Relaxed structures from a DFT study of H2 adsorbed on hydroxylated bixbyite In2O3(111), with 3.4 bridging OH per nm²

They can include metastable forms and reference structures, such as a clean host or a free molecule. Learned potentials proposed many of the starting structures, and made any amorphous part.

A slab (H14In48O78), relaxed in r2SCAN+rVV10 with the first 49 atoms held:
140
Lattice="14.3236 0 0 -7.1618 12.4046 0 0 0 28" pbc="T T F"
H 4.276 0.312 5.001
H 11.913 3.546 5
H 5.291 8.563 5
H 0.086 6.326 5.257
H -1.729 9.163 5.256
H 1.632 9.319 5.257
O 4.125 0.157 5.938
O 12.12 3.493 5.937
O 5.232 8.755 5.94
O -0.043 6.332 6.211
O 1.694 9.202 6.211
O -1.659 9.272 6.21
O 3.449 5.996 6.622
O -3.696 6.417 6.621
O 0.241 12.394 6.621
O 8.838 3.029 6.812
O 5.363 3.233 6.812
O 7.277 6.14 6.812
O 10.528 0.131 6.859
O 2.008 3.218 6.858
O 8.942 9.053 6.859
In -1.904 5.331 7.169
In 3.492 8.091 7.17
In -1.595 11.385 7.169
In 3.666 1.933 7.328
In 7.031 1.986 7.265
In 10.812 2.209 7.328
In 9.084 5.096 7.264
In 5.364 5.319 7.264
In 7 8.26 7.328
In -0.003 8.269 7.389
In 1.7 5.216 7.525
In -3.497 8.32 7.525
In 1.79 11.269 7.525
In 0.347 2.245 7.673
In -5.394 10.978 7.673
In 5.04 11.583 7.672
O 1.87 0.644 7.817
O 12.826 1.298 7.816
O 6.782 10.46 7.818
O -0.257 4.351 8.133
O 3.517 10.007 8.134
O -3.268 10.448 8.133
O 5.279 0.783 8.196
O 11.002 4.181 8.196
O 5.197 7.437 8.195
O -1.653 7.294 8.305
O 1.667 7.327 8.305
O -0.021 10.185 8.306
O 7.313 2.248 9.327
O 5.449 4.945 9.327
O 8.719 5.212 9.328
O 10.551 1.843 9.524
O 3.479 2.343 9.525
O 7.448 8.217 9.525
O 1.94 4.881 9.69
O -3.907 8.28 9.69
O 1.959 11.645 9.69
O 0.29 2.02 9.848
O -5.56 11.139 9.848
O 5.26 11.647 9.848
In 2.056 0.872 10.168
In 5.414 1.283 10.205
In 12.535 1.345 10.168
In 10.502 4.05 10.206
In 5.562 7.071 10.205
In 6.886 10.185 10.168
In 0 4.138 10.313
In -3.581 10.332 10.313
In 3.572 10.336 10.315
In 7.16 4.135 10.366
In 8.759 1.199 10.459
In 3.818 4.217 10.46
In 1.785 6.925 10.455
In 8.902 6.988 10.462
In -2.058 7.393 10.455
In 0.267 10.489 10.457
O -0.294 6.25 10.774
O 1.891 9.024 10.775
O -1.605 9.53 10.774
O -1.934 3.385 10.948
O 5.191 9.038 10.947
O -3.265 12.383 10.947
O 6.874 0.05 11.129
O 10.842 5.931 11.132
O 3.763 6.422 11.129
O 5.599 3.041 11.375
O 8.887 3.33 11.375
O 6.993 6.034 11.376
O 12.645 0.94 12.312
O 1.65 0.978 12.312
O 7.181 10.483 12.312
O 9.132 0.847 12.46
O 0.266 3.944 12.491
O 3.327 4.07 12.462
O 9.023 7.486 12.463
O -3.88 10.199 12.491
O 3.604 10.66 12.496
O 1.49 6.975 12.805
O -1.862 7.623 12.807
O 0.373 10.212 12.799
In -0.349 6.03 12.954
In 2.107 9.081 12.957
In -1.764 9.689 12.953
In -1.695 3.052 13.11
In 5.361 9.409 13.109
In -3.673 12.342 13.109
In 7.158 12.403 13.209
In 7.329 0.008 13.321
In 3.502 6.049 13.323
In 10.652 6.347 13.327
In 8.963 2.954 13.447
In 5.236 3.163 13.448
In 7.283 6.286 13.449
In 10.832 0.174 13.463
In 1.894 2.931 13.463
In 8.751 9.296 13.463
O -2.007 5.054 13.775
O 3.788 8.134 13.769
O -1.783 11.612 13.775
O 7.054 2.12 13.892
O 8.959 5.049 13.891
O 5.471 5.232 13.892
O 3.677 1.836 14.041
O 10.89 2.266 14.043
O 6.913 8.299 14.042
O 0.029 1.939 14.403
O -5.5 11.406 14.403
O 5.462 11.462 14.403
O 2.18 4.779 14.703
O -4.113 8.125 14.7
O 1.921 11.914 14.716
H -0.11 1.948 15.356
H 5.523 11.337 15.356
H -5.423 11.521 15.356
H 1.152 9.355 15.508
H 2.398 4.724 15.638
H -4.247 7.974 15.64
H 1.33 8.633 15.588
H 1.859 12.201 15.631

A slab (H14In48O78), relaxed in r2SCAN+rVV10 with the first 49 atoms held:
140
Lattice="14.3236 0 0 -7.1618 12.4046 0 0 0 28" pbc="T T F"
H 4.276 0.312 5.001
H 11.913 3.546 5
H 5.291 8.563 5
H 0.086 6.326 5.257
H -1.729 9.163 5.256
H 1.632 9.319 5.257
O 4.125 0.157 5.938
O 12.12 3.493 5.937
O 5.232 8.755 5.94
O -0.043 6.332 6.211
O 1.694 9.202 6.211
O -1.659 9.272 6.21
O 3.449 5.996 6.622
O -3.696 6.417 6.621
O 0.241 12.394 6.621
O 8.838 3.029 6.812
O 5.363 3.233 6.812
O 7.277 6.14 6.812
O 10.528 0.131 6.859
O 2.008 3.218 6.858
O 8.942 9.053 6.859
In -1.904 5.331 7.169
In 3.492 8.091 7.17
In -1.595 11.385 7.169
In 3.666 1.933 7.328
In 7.031 1.986 7.265
In 10.812 2.209 7.328
In 9.084 5.096 7.264
In 5.364 5.319 7.264
In 7 8.26 7.328
In -0.003 8.269 7.389
In 1.7 5.216 7.525
In -3.497 8.32 7.525
In 1.79 11.269 7.525
In 0.347 2.245 7.673
In -5.394 10.978 7.673
In 5.04 11.583 7.672
O 1.87 0.644 7.817
O 12.826 1.298 7.816
O 6.782 10.46 7.818
O -0.257 4.351 8.133
O 3.517 10.007 8.134
O -3.268 10.448 8.133
O 5.279 0.783 8.196
O 11.002 4.181 8.196
O 5.197 7.437 8.195
O -1.653 7.294 8.305
O 1.667 7.327 8.305
O -0.021 10.185 8.306
O 7.312 2.247 9.328
O 5.446 4.945 9.328
O 8.716 5.21 9.326
O 10.551 1.843 9.525
O 3.479 2.342 9.525
O 7.447 8.217 9.524
O 1.94 4.882 9.69
O -3.907 8.28 9.69
O 1.96 11.645 9.69
O 0.291 2.021 9.848
O -5.559 11.138 9.849
O 5.262 11.647 9.848
In 2.056 0.872 10.168
In 5.414 1.282 10.206
In 12.535 1.345 10.168
In 10.501 4.048 10.205
In 5.56 7.071 10.205
In 6.887 10.184 10.168
In 0 4.138 10.313
In -3.579 10.331 10.315
In 3.574 10.337 10.313
In 7.158 4.134 10.366
In 8.758 1.199 10.461
In 3.816 4.216 10.462
In 1.784 6.927 10.455
In 8.901 6.986 10.458
In -2.06 7.393 10.457
In 0.268 10.489 10.455
O -0.294 6.251 10.774
O 1.891 9.026 10.775
O -1.603 9.532 10.775
O -1.934 3.386 10.947
O 5.192 9.037 10.948
O -3.266 12.382 10.947
O 6.876 0.049 11.129
O 10.838 5.929 11.129
O 3.761 6.425 11.132
O 5.597 3.04 11.376
O 8.886 3.33 11.375
O 6.991 6.032 11.374
O 12.647 0.94 12.312
O 1.65 0.978 12.312
O 7.183 10.482 12.312
O 9.131 0.847 12.462
O 0.265 3.946 12.491
O 3.324 4.072 12.463
O 9.019 7.486 12.459
O -3.876 10.196 12.497
O 3.609 10.664 12.491
O 1.486 6.981 12.808
O -1.874 7.623 12.799
O 0.372 10.209 12.807
In -0.352 6.034 12.953
In 2.11 9.088 12.954
In -1.76 9.69 12.957
In -1.694 3.054 13.109
In 5.361 9.411 13.11
In -3.672 12.344 13.11
In 7.16 12.403 13.21
In 7.329 0.009 13.324
In 3.496 6.052 13.326
In 10.648 6.344 13.321
In 8.962 2.954 13.448
In 5.233 3.165 13.449
In 7.279 6.286 13.446
In 10.834 0.176 13.463
In 1.892 2.932 13.463
In 8.752 9.294 13.463
O -2.008 5.055 13.775
O 3.784 8.141 13.775
O -1.781 11.621 13.768
O 7.053 2.123 13.892
O 8.956 5.05 13.892
O 5.467 5.235 13.891
O 3.675 1.839 14.042
O 10.89 2.268 14.041
O 6.912 8.299 14.043
O 0.029 1.939 14.403
O -5.5 11.405 14.403
O 5.464 11.461 14.403
O 2.177 4.781 14.7
O -4.125 8.11 14.718
O 1.929 11.904 14.704
H -0.109 1.948 15.356
H 5.526 11.336 15.356
H -5.423 11.52 15.356
H -1.614 8.748 15.51
H 2.376 4.74 15.64
H -4.353 7.905 15.63
H -1.052 9.235 15.603
H 1.867 12.12 15.639

A slab (H14In48O78), relaxed in r2SCAN+rVV10 with the first 49 atoms held:
140
Lattice="14.3236 0 0 -7.1618 12.4046 0 0 0 28" pbc="T T F"
H 4.276 0.312 5.001
H 11.913 3.546 5
H 5.291 8.563 5
H 0.086 6.326 5.257
H -1.729 9.163 5.256
H 1.632 9.319 5.257
O 4.125 0.157 5.938
O 12.12 3.493 5.937
O 5.232 8.755 5.94
O -0.043 6.332 6.211
O 1.694 9.202 6.211
O -1.659 9.272 6.21
O 3.449 5.996 6.622
O -3.696 6.417 6.621
O 0.241 12.394 6.621
O 8.838 3.029 6.812
O 5.363 3.233 6.812
O 7.277 6.14 6.812
O 10.528 0.131 6.859
O 2.008 3.218 6.858
O 8.942 9.053 6.859
In -1.904 5.331 7.169
In 3.492 8.091 7.17
In -1.595 11.385 7.169
In 3.666 1.933 7.328
In 7.031 1.986 7.265
In 10.812 2.209 7.328
In 9.084 5.096 7.264
In 5.364 5.319 7.264
In 7 8.26 7.328
In -0.003 8.269 7.389
In 1.7 5.216 7.525
In -3.497 8.32 7.525
In 1.79 11.269 7.525
In 0.347 2.245 7.673
In -5.394 10.978 7.673
In 5.04 11.583 7.672
O 1.87 0.644 7.817
O 12.826 1.298 7.816
O 6.782 10.46 7.818
O -0.257 4.351 8.133
O 3.517 10.007 8.134
O -3.268 10.448 8.133
O 5.279 0.783 8.196
O 11.002 4.181 8.196
O 5.197 7.437 8.195
O -1.653 7.294 8.305
O 1.667 7.327 8.305
O -0.021 10.185 8.306
O 7.313 2.246 9.328
O 5.448 4.945 9.328
O 8.718 5.211 9.328
O 10.55 1.843 9.525
O 3.48 2.343 9.524
O 7.448 8.217 9.525
O 1.94 4.882 9.69
O -3.907 8.279 9.69
O 1.959 11.645 9.69
O 0.29 2.021 9.847
O -5.56 11.139 9.848
O 5.262 11.647 9.847
In 2.057 0.873 10.166
In 5.415 1.282 10.206
In 12.535 1.345 10.168
In 10.501 4.049 10.206
In 5.562 7.071 10.205
In 6.886 10.184 10.168
In -0.001 4.139 10.312
In -3.581 10.331 10.312
In 3.574 10.337 10.313
In 7.16 4.134 10.366
In 8.759 1.198 10.462
In 3.817 4.217 10.462
In 1.785 6.927 10.455
In 8.902 6.987 10.462
In -2.059 7.392 10.455
In 0.266 10.488 10.456
O -0.293 6.252 10.774
O 1.891 9.026 10.775
O -1.605 9.53 10.774
O -1.935 3.386 10.947
O 5.192 9.037 10.947
O -3.265 12.383 10.946
O 6.874 0.047 11.132
O 10.841 5.931 11.132
O 3.763 6.423 11.132
O 5.598 3.041 11.375
O 8.886 3.329 11.375
O 6.993 6.033 11.375
O 12.648 0.941 12.312
O 1.653 0.981 12.309
O 7.182 10.484 12.312
O 9.13 0.845 12.464
O 0.265 3.947 12.489
O 3.327 4.069 12.464
O 9.022 7.486 12.464
O -3.882 10.197 12.489
O 3.608 10.664 12.491
O 1.489 6.979 12.807
O -1.865 7.622 12.806
O 0.368 10.204 12.807
In -0.348 6.031 12.954
In 2.109 9.089 12.955
In -1.769 9.687 12.954
In -1.695 3.054 13.11
In 5.361 9.412 13.11
In -3.675 12.34 13.105
In -0.001 0.001 13.208
In 7.329 0.004 13.327
In 3.498 6.052 13.327
In 10.651 6.346 13.327
In 8.961 2.952 13.449
In 5.235 3.165 13.448
In 7.282 6.287 13.449
In 10.835 0.176 13.464
In 1.891 2.932 13.461
In 8.75 9.297 13.466
O -2.007 5.055 13.775
O 3.784 8.141 13.775
O -1.786 11.613 13.774
O 7.051 2.119 13.891
O 8.957 5.048 13.891
O 5.468 5.235 13.891
O 3.677 1.835 14.046
O 10.89 2.267 14.04
O 6.911 8.3 14.041
O 0.031 1.941 14.398
O -5.497 11.411 14.399
O 5.465 11.462 14.402
O 2.178 4.777 14.699
O -4.113 8.127 14.699
O 1.929 11.901 14.699
H -5.415 11.55 15.349
H -0.083 1.943 15.355
H 5.528 11.339 15.355
H 2.366 4.736 15.641
H -4.241 7.982 15.641
H 1.866 12.087 15.64
H 2.76 1.358 16.193
H 2.352 1.241 16.811

A slab (H14In48O78), relaxed in r2SCAN+rVV10 with the first 49 atoms held:
140
Lattice="14.3236 0 0 -7.1618 12.4046 0 0 0 28" pbc="T T F"
H 4.276 0.312 5.001
H 11.913 3.546 5
H 5.291 8.563 5
H 0.086 6.326 5.257
H -1.729 9.163 5.256
H 1.632 9.319 5.257
O 4.125 0.157 5.938
O 12.12 3.493 5.937
O 5.232 8.755 5.94
O -0.043 6.332 6.211
O 1.694 9.202 6.211
O -1.659 9.272 6.21
O 3.449 5.996 6.622
O -3.696 6.417 6.621
O 0.241 12.394 6.621
O 8.838 3.029 6.812
O 5.363 3.233 6.812
O 7.277 6.14 6.812
O 10.528 0.131 6.859
O 2.008 3.218 6.858
O 8.942 9.053 6.859
In -1.904 5.331 7.169
In 3.492 8.091 7.17
In -1.595 11.385 7.169
In 3.666 1.933 7.328
In 7.031 1.986 7.265
In 10.812 2.209 7.328
In 9.084 5.096 7.264
In 5.364 5.319 7.264
In 7 8.26 7.328
In -0.003 8.269 7.389
In 1.7 5.216 7.525
In -3.497 8.32 7.525
In 1.79 11.269 7.525
In 0.347 2.245 7.673
In -5.394 10.978 7.673
In 5.04 11.583 7.672
O 1.87 0.644 7.817
O 12.826 1.298 7.816
O 6.782 10.46 7.818
O -0.257 4.351 8.133
O 3.517 10.007 8.134
O -3.268 10.448 8.133
O 5.279 0.783 8.196
O 11.002 4.181 8.196
O 5.197 7.437 8.195
O -1.653 7.294 8.305
O 1.667 7.327 8.305
O -0.021 10.185 8.306
O 7.312 2.247 9.328
O 5.446 4.945 9.328
O 8.716 5.21 9.326
O 10.551 1.843 9.525
O 3.479 2.342 9.525
O 7.447 8.217 9.524
O 1.94 4.882 9.69
O -3.907 8.28 9.69
O 1.96 11.645 9.69
O 0.29 2.021 9.848
O -5.559 11.138 9.849
O 5.262 11.647 9.848
In 2.056 0.872 10.168
In 5.414 1.282 10.206
In 12.535 1.345 10.168
In 10.501 4.048 10.205
In 5.56 7.071 10.205
In 6.886 10.184 10.168
In -0.001 4.138 10.313
In -3.58 10.331 10.315
In 3.574 10.337 10.313
In 7.157 4.134 10.365
In 8.758 1.199 10.46
In 3.816 4.216 10.462
In 1.783 6.927 10.455
In 8.9 6.986 10.458
In -2.06 7.393 10.457
In 0.268 10.489 10.455
O -0.294 6.251 10.774
O 1.891 9.026 10.775
O -1.603 9.531 10.774
O -1.935 3.386 10.947
O 5.192 9.037 10.948
O -3.266 12.382 10.947
O 6.876 0.049 11.129
O 10.838 5.929 11.129
O 3.76 6.425 11.132
O 5.597 3.04 11.376
O 8.886 3.33 11.375
O 6.99 6.032 11.374
O 12.647 0.94 12.312
O 1.65 0.978 12.312
O 7.182 10.482 12.312
O 9.132 0.847 12.462
O 0.264 3.946 12.491
O 3.324 4.072 12.463
O 9.019 7.486 12.458
O -3.875 10.195 12.498
O 3.609 10.663 12.491
O 1.485 6.981 12.808
O -1.875 7.623 12.801
O 0.372 10.209 12.807
In -0.353 6.034 12.954
In 2.109 9.088 12.954
In -1.758 9.691 12.956
In -1.695 3.054 13.109
In 5.361 9.411 13.11
In -3.672 12.344 13.11
In 7.16 12.403 13.21
In 7.33 0.01 13.324
In 3.496 6.052 13.327
In 10.647 6.343 13.321
In 8.962 2.954 13.448
In 5.233 3.165 13.449
In 7.278 6.286 13.446
In 10.834 0.176 13.463
In 1.892 2.932 13.464
In 8.752 9.293 13.463
O -2.009 5.055 13.774
O 3.784 8.14 13.775
O -1.78 11.622 13.767
O 7.053 2.123 13.892
O 8.955 5.05 13.892
O 5.466 5.235 13.891
O 3.675 1.839 14.042
O 10.89 2.268 14.041
O 6.911 8.298 14.043
O 0.029 1.939 14.403
O -5.5 11.404 14.403
O 5.464 11.461 14.403
O 2.177 4.781 14.701
O -4.133 8.103 14.723
O 1.929 11.905 14.704
H -0.109 1.948 15.356
H 5.526 11.336 15.356
H -5.422 11.518 15.356
H -1.689 8.775 15.512
H 2.375 4.74 15.64
H -4.379 7.888 15.628
H -1.129 9.261 15.615
H 1.868 12.12 15.639
